Relaxed structures: Fm-3m KBr(100) on Pnnm FeSe2(010)

4 cells of KBr(100) on 5 of FeSe2(010), with [011] along [100]; the film is strained by +3.1% and −3.5% in the plane and +0.2% along its normal. The learned potential PET-MAD placed the film on the substrate, for up to three pairs of terminations. DFT then relaxed up to 6 Å on each side of the interface, with the rest of the substrate held and the rest of the film rigid, and the same atoms of each slab alone.

The interface (24 Br, 40 Fe, 24 K and 80 Se atoms), relaxed in r2SCAN+rVV10:
168
Lattice="0 4.7704 0 -17.8582 0 0 0 0 56" pbc="T T F"
Se -14.288 3.744 7.474
Se -10.716 3.744 7.474
Se -7.144 3.744 7.474
Se -3.573 3.744 7.474
Se -0.001 3.744 7.474
Fe -16.074 2.478 8.375
Fe -12.503 2.478 8.375
Fe -8.931 2.478 8.375
Fe -5.359 2.478 8.375
Fe -1.788 2.478 8.375
Se -14.288 1.02 8.951
Se -10.716 1.02 8.951
Se -7.145 1.02 8.951
Se -3.573 1.02 8.951
Se -0.001 1.02 8.951
Se -16.074 3.416 10.384
Se -12.503 3.416 10.384
Se -8.931 3.416 10.384
Se -5.359 3.416 10.384
Se -1.788 3.416 10.384
Fe -14.288 4.764 11.137
Fe -10.716 4.764 11.137
Fe -7.145 4.764 11.137
Fe -3.573 4.764 11.137
Fe -0.001 4.764 11.137
Se -16.074 1.367 11.885
Se -12.503 1.367 11.885
Se -8.931 1.367 11.885
Se -5.359 1.367 11.885
Se -1.788 1.367 11.885
Se -14.287 3.752 13.253
Se -10.715 3.752 13.253
Se -7.143 3.752 13.253
Se -3.572 3.752 13.253
Se 0 3.752 13.253
Fe -16.072 2.385 14.004
Fe -12.501 2.385 14.004
Fe -8.929 2.385 14.004
Fe -5.357 2.385 14.004
Fe -1.786 2.385 14.004
Se -14.287 1.018 14.754
Se -10.715 1.018 14.754
Se -7.143 1.018 14.754
Se -3.572 1.018 14.754
Se 0 1.018 14.754
Se -16.072 3.403 16.126
Se -12.501 3.403 16.126
Se -8.929 3.403 16.126
Se -5.357 3.403 16.126
Se -1.786 3.403 16.126
Fe -14.287 0 16.876
Fe -10.715 0 16.876
Fe -7.143 0 16.876
Fe -3.572 0 16.876
Fe 0 0 16.876
Se -16.072 1.367 17.626
Se -12.501 1.367 17.626
Se -8.929 1.367 17.626
Se -5.357 1.367 17.626
Se -1.786 1.367 17.626
Se -14.287 3.752 18.998
Se -10.715 3.752 18.998
Se -7.143 3.752 18.998
Se -3.572 3.752 18.998
Se 0 3.752 18.998
Fe -16.072 2.385 19.748
Fe -12.501 2.385 19.748
Fe -8.929 2.385 19.748
Fe -5.357 2.385 19.748
Fe -1.786 2.385 19.748
Se -14.287 1.018 20.499
Se -10.715 1.018 20.499
Se -7.143 1.018 20.499
Se -3.572 1.018 20.499
Se 0 1.018 20.499
Se -16.072 3.403 21.871
Se -12.501 3.403 21.871
Se -8.929 3.403 21.871
Se -5.357 3.403 21.871
Se -1.786 3.403 21.871
Fe -14.287 0 22.621
Fe -10.715 0 22.621
Fe -7.143 0 22.621
Fe -3.572 0 22.621
Fe 0 0 22.621
Se -16.072 1.367 23.371
Se -12.501 1.367 23.371
Se -8.929 1.367 23.371
Se -5.357 1.367 23.371
Se -1.786 1.367 23.371
Se -3.576 3.748 24.742
Se -14.289 3.752 24.737
Se -10.717 3.751 24.737
Se -7.145 3.751 24.75
Se -0.002 3.751 24.737
Fe -16.075 2.384 25.493
Fe -12.506 2.383 25.492
Fe -8.93 2.383 25.495
Fe -5.363 2.381 25.502
Fe -1.787 2.382 25.495
Se -14.291 1.035 26.228
Se -10.721 1.034 26.224
Se -3.574 1.027 26.232
Se -0.001 1.032 26.228
Se -7.147 1.022 26.255
Se -16.074 3.423 27.647
Se -12.517 3.424 27.645
Se -1.779 3.419 27.647
Se -8.95 3.42 27.654
Se -5.364 3.41 27.672
Fe -17.856 0.074 28.266
Fe -14.297 0.078 28.263
Fe -10.737 0.077 28.26
Fe -7.159 0.071 28.337
Fe -3.567 0.066 28.277
Se -16.074 1.381 29.142
Se -12.52 1.377 29.133
Se -8.978 1.395 29.09
Se -5.337 1.376 29.103
Se -1.778 1.365 29.114
Br -7.392 4.159 31.36
K -14.197 1.857 32.061
K -9.76 1.865 32.123
Br -16.425 4.22 32.145
Br -11.912 4.22 32.14
Br -3.047 4.224 32.053
K -5.215 1.861 32.2
K -0.749 1.865 32.157
K -3.03 4.265 35.342
Br -14.202 1.879 35.375
Br -9.698 1.879 35.355
Br -5.32 1.88 35.389
Br -0.831 1.879 35.404
K -16.435 4.265 35.369
K -11.998 4.265 35.364
K -7.516 4.264 35.351
K -14.213 1.881 38.637
K -9.749 1.881 38.637
K -5.284 1.881 38.637
K -0.82 1.881 38.637
Br -16.446 4.266 38.637
Br -11.981 4.266 38.637
Br -7.517 4.266 38.637
Br -3.052 4.266 38.637
Br -14.213 1.881 41.917
Br -9.749 1.881 41.917
Br -5.284 1.881 41.917
Br -0.82 1.881 41.917
K -16.446 4.266 41.917
K -11.981 4.266 41.917
K -7.517 4.266 41.917
K -3.052 4.266 41.917
K -14.202 1.889 45.202
K -9.738 1.889 45.202
K -5.273 1.889 45.202
K -0.809 1.889 45.202
Br -16.45 4.265 45.192
Br -11.986 4.265 45.192
Br -7.521 4.265 45.192
Br -3.057 4.265 45.192
Br -14.213 1.879 48.478
Br -9.748 1.879 48.478
Br -5.284 1.879 48.478
Br -0.819 1.879 48.478
K -16.444 4.266 48.46
K -11.979 4.266 48.46
K -7.515 4.266 48.46
K -3.05 4.266 48.46

The strained slab of Fm-3m KBr(100) alone (24 Br and 24 K atoms), relaxed in r2SCAN+rVV10:
48
Lattice="0 4.7704 0 -17.8582 0 0 0 0 30.24" pbc="T T F"
K -14.229 1.917 6.949
K -5.301 1.925 6.948
Br -16.463 4.304 6.922
Br -11.997 4.301 6.924
Br -7.538 4.312 6.924
Br -3.07 4.309 6.922
K -9.764 1.914 6.952
K -0.834 1.918 6.953
Br -14.234 1.92 10.208
Br -9.77 1.922 10.211
Br -5.307 1.921 10.209
Br -0.841 1.917 10.208
K -16.461 4.304 10.195
K -12.001 4.308 10.194
K -7.539 4.303 10.197
K -3.072 4.303 10.193
K -14.239 1.919 13.478
K -9.775 1.919 13.478
K -5.31 1.919 13.478
K -0.846 1.919 13.478
Br -16.471 4.304 13.478
Br -12.007 4.304 13.478
Br -7.542 4.304 13.478
Br -3.078 4.304 13.478
Br -14.239 1.919 16.758
Br -9.775 1.919 16.758
Br -5.31 1.919 16.758
Br -0.846 1.919 16.758
K -16.471 4.304 16.758
K -12.007 4.304 16.758
K -7.542 4.304 16.758
K -3.078 4.304 16.758
K -14.228 1.927 20.043
K -9.763 1.927 20.043
K -5.299 1.927 20.043
K -0.834 1.927 20.043
Br -16.476 4.303 20.033
Br -12.011 4.303 20.033
Br -7.547 4.303 20.033
Br -3.082 4.303 20.033
Br -14.238 1.917 23.319
Br -9.774 1.917 23.319
Br -5.309 1.917 23.319
Br -0.845 1.917 23.319
K -16.47 4.304 23.301
K -12.005 4.304 23.301
K -7.541 4.304 23.301
K -3.076 4.304 23.301
